Relaxed structures from a DFT study of interstitial H in amorphous In-Ga-Zn oxide (In:Ga:Zn = 3:1:2)

They can include metastable forms and reference structures, such as a clean host or a free molecule. Learned potentials proposed many of the starting structures, and made any amorphous part.

A periodic cell (Ga12HIn36O96Zn24, charge -1), relaxed in r2SCAN:
169
Lattice="12.8884 0 0 0 12.8884 0 0 0 12.8884" pbc="T T T"
Zn 3.535 1.118 0.048
In 10.439 1.896 0.03
O 3.329 5.781 0.009
Ga 8.59 11.703 0.092
In 0.617 12.351 0.156
In 9.21 5.01 0.318
O 9.783 10.279 0.331
O 10.523 6.854 0.365
O 12.694 9.842 0.446
O 4.431 2.848 0.53
In 6.543 2.94 0.637
O 8.635 2.799 0.869
O 4.811 10.504 1.042
O 9.593 0.253 1.066
O 1.987 1.073 1.169
O 0.471 7.183 1.175
Ga 5.757 12.233 1.323
In 6.43 9.148 1.426
Zn 11.228 10.838 1.426
O 0.293 4.496 1.491
O 7.981 7.573 1.474
In 0.26 2.379 1.62
O 5.071 7.354 1.596
In 1.377 9.068 1.644
O 7.412 11.337 1.625
Zn 6.564 6.048 1.659
O 12.415 12.428 1.923
O 6.703 1.146 2.031
O 2.12 11.028 2.011
In 11.784 6.043 2.061
Ga 8.57 1.449 2.236
O 6.096 4.228 2.299
O 9.831 5.174 2.325
O 11.151 2.24 2.414
Zn 4.241 3.614 2.401
O 3.097 5.065 2.783
O 4.558 12.504 2.776
Zn 2.92 0.986 2.914
O 2.804 8.571 3.122
In 3.965 10.452 3.106
Zn 11.034 0.358 3.33
In 9.066 7.03 3.289
O 11.069 7.615 3.309
O 10.532 11.003 3.263
O 5.858 9.494 3.365
O 1.215 2.497 3.468
In 3.856 6.812 3.525
In 8.451 11.137 3.473
In 0.768 11.748 3.521
O 0.229 9.701 3.636
O 9.082 0.365 3.707
O 8.384 2.958 3.652
O 7.131 6.347 3.741
O 4.199 2.217 3.811
In 1.353 4.617 3.793
In 10.384 3.745 3.873
In 5.797 0.808 3.97
O 12.185 4.97 3.998
O 8.717 9.058 4.237
In 6.928 4.274 4.263
O 2.262 0.011 4.474
In 11.096 9.424 4.475
O 6.869 11.935 4.538
O 1.761 6.59 4.699
O 12.4 0.107 4.819
In 6.702 8.309 4.784
In 1.552 8.766 4.985
O 9.8 5.7 5.096
Zn 11.612 6.461 5.078
Zn 8.52 1.559 5.16
O 5.149 4.544 5.215
O 3.513 10.234 5.204
O 4.75 7.369 5.341
In 0.961 1.771 5.395
O 10.245 2.302 5.428
O 6.673 1.826 5.614
Zn 3.808 3.211 5.561
O 1.988 3.886 5.729
O 12.088 8.086 5.895
O 1.102 10.586 6.262
Ga 6.564 11.448 6.266
In 2.956 11.95 6.292
O 7.27 7.18 6.429
Zn 4.222 8.908 6.479
O 6.305 9.659 6.457
O 10.89 10.487 6.463
O 5.09 12.533 6.59
In 2.118 5.968 6.673
Zn 8.864 6.113 6.685
O 12.573 2.833 6.798
O 7.566 4.583 6.82
In 5.694 5.771 6.804
In 12.558 12.043 6.772
O 2.222 8.129 6.921
O 1.437 0.502 7
Ga 5.623 1.373 7.086
O 3.919 2.023 7.135
Ga 10.876 2.203 7.1
O 7.92 12.045 7.329
Zn 10.913 8.635 7.356
Zn 9.759 11.736 7.392
O 11.091 0.448 7.707
O 3.842 5.516 7.702
O 0.518 5.543 7.969
In 0.964 9.382 8.03
O 9.345 7.677 8.092
In 7.107 8.431 8.069
O 9.648 2.974 8.219
Ga 7.881 3.511 8.245
Ga 0.404 3.734 8.212
O 4.584 8.955 8.425
O 6.424 2.361 8.455
O 3.041 11.796 8.497
In 2.638 1.175 8.661
O 12.79 11.152 8.745
O 6.202 6.598 8.855
O 12.185 8.451 8.888
O 1.98 3.215 9.081
Zn 4.366 7.2 9.289
Ga 3.704 10.292 9.326
Zn 7.845 11.456 9.271
Zn 3.221 4.695 9.39
Zn 12.618 6.522 9.445
O 9.914 11.534 9.403
O 12.166 3.144 9.598
O 7.449 9.631 9.616
O 10.833 5.758 9.654
In 11.4 0.306 9.859
O 0.815 0.74 9.859
Ga 9.739 7.182 9.865
O 2.024 9.599 9.861
O 6.801 12.877 9.943
O 8.039 4.212 9.974
O 2.813 6.485 10.039
Ga 5.529 2.405 10.097
In 10.228 3.779 10.144
In 11.361 10.214 10.094
Zn 1.246 11.686 10.191
O 4.106 1.265 10.259
O 4.927 4.165 10.461
O 9.936 1.474 10.845
In 6.672 5.759 10.788
O 4.656 10.595 10.86
Zn 5.19 12.487 10.859
In 0.713 2.484 10.964
H 7.498 3.045 11.018
Zn 2.045 7.968 10.951
O 10.529 8.55 11.003
Zn 6.146 9.265 10.995
O 8.422 6.925 11.105
Zn 8.144 0.491 11.216
O 0.401 6.859 11.301
O 12.181 11.783 11.299
O 6.917 2.324 11.416
O 5.337 7.462 11.402
O 2.246 11.926 11.879
O 1.87 3.729 12.003
Zn 3.805 4.11 12.094
O 10.624 3.916 12.19
In 12.048 8.046 12.49
O 7.265 9.586 12.481
Zn 3.467 10.59 12.548
O 12.549 1.548 12.617
In 8.959 8.386 12.621
O 5.149 0.161 12.705
O 2.788 8.654 12.708
O 7.126 5.037 12.792
Ga 4.17 7.367 12.847
In 1.294 5.557 12.86

A periodic cell (Ga12HIn36O96Zn24, charge -1), relaxed in HSE06:
169
Lattice="12.8884 0 0 0 12.8884 0 0 0 12.8884" pbc="T T T"
In 10.437 1.883 0.01
O 3.307 5.779 0.033
Zn 3.542 1.141 0.089
Ga 8.602 11.722 0.109
In 0.598 12.41 0.143
In 9.229 4.987 0.335
O 9.761 10.272 0.342
O 10.508 6.841 0.359
O 4.45 2.863 0.527
O 12.674 9.79 0.452
In 6.557 2.949 0.636
O 8.642 2.793 0.87
O 9.625 0.269 1.092
O 4.805 10.499 1.051
O 1.981 1.096 1.198
O 0.468 7.17 1.169
Ga 5.749 12.213 1.323
O 0.271 4.497 1.448
In 6.419 9.145 1.431
Zn 11.231 10.801 1.423
O 7.984 7.588 1.478
In 0.257 2.406 1.645
Zn 6.574 6.068 1.633
O 5.062 7.351 1.584
In 1.37 9.063 1.632
O 7.409 11.341 1.635
O 12.426 12.395 1.911
O 6.712 1.158 2.031
O 2.125 11.004 2.036
In 11.793 6.042 2.062
Ga 8.577 1.45 2.237
O 6.1 4.245 2.275
O 9.846 5.176 2.327
O 11.167 2.247 2.443
Zn 4.248 3.622 2.403
O 3.106 5.062 2.841
O 4.571 12.495 2.786
Zn 2.932 0.973 2.938
O 2.779 8.567 3.119
In 3.957 10.444 3.108
Zn 11.031 0.346 3.303
In 9.072 7.042 3.273
O 11.064 7.62 3.293
O 10.518 10.99 3.26
O 5.827 9.458 3.359
O 1.201 2.522 3.496
In 3.842 6.836 3.507
In 8.45 11.138 3.472
In 0.769 11.741 3.512
O 9.078 0.37 3.712
O 8.386 2.976 3.655
O 7.151 6.352 3.728
O 0.227 9.71 3.655
O 4.218 2.209 3.804
In 1.366 4.624 3.847
In 10.391 3.753 3.877
In 5.818 0.802 3.955
O 12.198 4.976 3.979
In 6.934 4.299 4.213
O 8.699 9.057 4.222
O 2.247 0 4.479
In 11.099 9.427 4.468
O 6.864 11.914 4.532
O 1.748 6.601 4.719
O 12.403 0.095 4.814
In 6.7 8.298 4.776
In 1.549 8.774 4.987
O 9.802 5.701 5.086
Zn 11.604 6.465 5.058
Zn 8.526 1.577 5.157
O 3.494 10.234 5.199
O 5.217 4.496 5.254
O 4.749 7.351 5.315
In 0.945 1.753 5.393
O 10.235 2.344 5.451
O 6.677 1.761 5.621
Zn 3.825 3.201 5.565
O 2.01 3.899 5.754
O 12.058 8.094 5.878
O 1.101 10.591 6.28
Ga 6.557 11.428 6.258
In 2.951 11.945 6.296
O 7.261 7.173 6.422
O 6.3 9.638 6.444
O 10.898 10.502 6.448
Zn 4.223 8.897 6.461
O 5.087 12.499 6.622
In 2.134 5.991 6.679
Zn 8.862 6.107 6.678
O 12.582 2.825 6.804
In 5.718 5.751 6.815
In 12.56 12.04 6.768
O 7.586 4.595 6.886
O 2.201 8.143 6.916
O 1.439 0.502 6.993
Ga 5.629 1.343 7.095
O 3.93 1.993 7.13
Ga 10.883 2.209 7.111
Zn 10.911 8.653 7.348
O 7.923 11.995 7.317
Zn 9.768 11.736 7.397
O 11.1 0.45 7.706
O 3.858 5.545 7.694
O 0.54 5.551 7.964
In 0.964 9.396 8.035
O 9.341 7.698 8.088
In 7.108 8.421 8.056
O 9.66 2.965 8.244
Ga 0.429 3.744 8.197
Ga 7.891 3.498 8.279
O 4.557 8.962 8.413
O 6.428 2.354 8.456
O 3.021 11.799 8.499
In 2.637 1.181 8.653
O 12.779 11.161 8.749
O 6.211 6.602 8.858
O 12.187 8.467 8.879
O 1.994 3.211 9.058
Zn 4.372 7.205 9.279
Ga 3.694 10.296 9.321
Zn 7.833 11.446 9.26
Zn 3.231 4.7 9.377
Zn 12.604 6.523 9.432
O 9.923 11.517 9.402
O 12.192 3.214 9.603
O 7.41 9.627 9.592
O 10.815 5.779 9.654
In 11.393 0.278 9.851
O 0.801 0.76 9.861
Ga 9.734 7.209 9.859
O 2.016 9.602 9.854
O 6.804 12.876 9.938
O 8.048 4.203 10.001
O 2.828 6.486 10.049
Ga 5.528 2.41 10.092
In 10.244 3.796 10.142
In 11.37 10.213 10.1
O 4.113 1.265 10.232
Zn 1.243 11.701 10.191
O 4.929 4.166 10.46
O 9.973 1.464 10.838
In 6.694 5.771 10.786
Zn 2.04 7.967 10.944
O 4.641 10.6 10.854
Zn 5.194 12.495 10.859
In 0.698 2.498 10.955
H 7.49 3.047 11.025
O 10.541 8.559 11.007
Zn 6.135 9.259 10.995
O 8.408 6.972 11.082
Zn 8.136 0.481 11.225
O 0.396 6.858 11.298
O 12.177 11.783 11.299
O 6.907 2.334 11.421
O 5.334 7.443 11.406
O 2.212 11.923 11.899
O 1.867 3.742 11.964
Zn 3.802 4.122 12.092
O 10.608 3.898 12.182
In 12.036 8.013 12.491
O 7.24 9.556 12.493
Zn 3.46 10.591 12.546
O 12.558 1.573 12.636
In 8.947 8.391 12.621
O 5.122 0.141 12.718
O 2.786 8.649 12.705
O 7.164 5.045 12.786
In 1.283 5.552 12.841
Ga 4.159 7.356 12.839
